Relaxed point defects in NaBiTe2 (R-3m)

Each is one defect in a periodic cell, named by the atoms that it adds and removes. Nearby atoms may have rearranged, and its site needn't be the most stable one. Unless it was free, the lattice is the bulk crystal's, which may come from another functional.

One Te vacancy (Bi16Na16Te31), relaxed in r2SCAN:
63
Lattice="8.9681 -5.1777 -7.58 0 10.3555 -7.58 17.9362 10.3555 -7.58" pbc="T T T"
Te 22.505 12.993 -20.661
Bi 17.936 10.355 -18.932
Bi 22.444 10.396 -18.922
Bi 20.225 14.239 -18.922
Te 20.189 11.656 -17.122
Na 15.683 9.054 -15.148
Na 20.19 9.054 -15.148
Na 17.936 12.958 -15.148
Te 8.968 2.602 -13.225
Te 17.936 2.578 -13.154
Te 6.738 6.465 -13.225
Te 11.198 6.465 -13.225
Te 15.686 6.452 -13.172
Te 20.186 6.452 -13.172
Te 13.431 10.358 -13.172
Te 17.936 10.355 -13.185
Te 11.201 14.244 -13.154
Te 15.681 14.256 -13.172
Te 13.367 2.638 -13.081
Te 8.968 10.257 -13.081
Bi 6.984 4.032 -11.361
Bi 10.952 4.032 -11.361
Bi 8.968 7.468 -11.361
Bi 17.936 7.743 -11.394
Bi 15.674 11.662 -11.394
Bi 8.968 0.003 -11.349
Bi 13.428 0.04 -11.342
Bi 15.647 3.884 -11.342
Bi 4.486 7.765 -11.349
Bi 13.45 7.765 -11.349
Bi 6.749 11.609 -11.342
Bi 11.187 11.609 -11.342
Te 6.777 1.362 -9.571
Te 11.159 1.362 -9.571
Te 4.568 5.188 -9.571
Te 13.368 5.188 -9.571
Te 17.936 5.19 -9.556
Te 6.759 8.983 -9.571
Te 11.178 8.983 -9.571
Te 15.683 9.054 -9.588
Te 20.19 9.054 -9.588
Te 13.463 12.938 -9.556
Te 17.936 12.958 -9.588
Te 15.684 1.3 -9.542
Te 8.968 12.932 -9.542
Na 6.74 -1.235 -7.623
Na 11.196 -1.235 -7.623
Na 4.499 2.598 -7.575
Na 13.437 2.598 -7.575
Na 2.3 6.454 -7.623
Na 15.636 6.454 -7.623
Na 4.528 10.314 -7.623
Na 8.968 10.338 -7.575
Na 13.408 10.314 -7.623
Na 17.936 10.355 -7.636
Na 8.968 2.411 -7.43
Na 6.572 6.561 -7.43
Na 11.364 6.561 -7.43
Te 4.505 0.003 -5.592
Te 2.255 3.9 -5.592
Te 6.735 3.889 -5.574
Bi 2.262 1.306 -3.813
Te 4.474 2.583 -1.976
